Relaxed structures: Pnma YF3(010) on F-43m InAs(110)

1 cell of YF3(010) on 1 of InAs(110), with [001] along [1-10]; the film is strained by −0.8% and −4.4% in the plane and +2.3% along its normal. The learned potential PET-MAD placed the film on the substrate, for up to three pairs of terminations. DFT then relaxed up to 6 Å on each side of the interface, with the rest of the substrate held and the rest of the film rigid, and the same atoms of each slab alone.

The strained slab of Pnma YF3(010) alone (36 F and 12 Y atoms), relaxed in r2SCAN+rVV10:
48
Lattice="4.3047 0 0 0 6.0877 0 0 0 33.6" pbc="T T F"
F 0.195 2.784 6.758
F 3.492 5.828 6.758
F 1.198 0.602 8.002
Y 3.238 1.495 8.05
F 2.489 3.646 8.002
Y 0.449 4.539 8.05
F 0.214 2.744 9.388
F 3.474 5.789 9.389
F 2.382 1.743 10.233
F 1.303 4.787 10.234
F 0.397 0.836 11.561
Y 1.026 2.981 11.557
F 3.29 3.88 11.562
Y 2.66 6.025 11.557
F 2.399 1.751 12.863
F 1.288 4.794 12.863
F 0.245 2.748 13.744
F 3.442 5.791 13.743
F 1.136 0.62 15.051
Y 3.173 1.521 15.052
F 2.551 3.663 15.052
Y 0.516 4.566 15.052
F 0.244 2.747 16.36
F 3.443 5.791 16.361
F 2.396 1.749 17.238
F 1.289 4.793 17.239
F 0.399 0.834 18.548
Y 1.018 2.975 18.547
F 3.287 3.878 18.547
Y 2.666 6.019 18.547
F 2.399 1.751 19.855
F 1.288 4.794 19.855
F 0.245 2.748 20.736
F 3.442 5.791 20.735
F 1.134 0.62 22.042
F 2.554 3.665 22.042
Y 3.172 1.518 22.052
Y 0.513 4.562 22.053
F 0.234 2.753 23.369
F 3.453 5.798 23.369
F 2.368 1.751 24.222
F 1.319 4.795 24.222
F 0.342 0.845 25.611
Y 1.08 2.999 25.563
F 3.345 3.889 25.611
Y 2.605 6.042 25.565
F 2.351 1.707 26.866
F 1.334 4.75 26.865
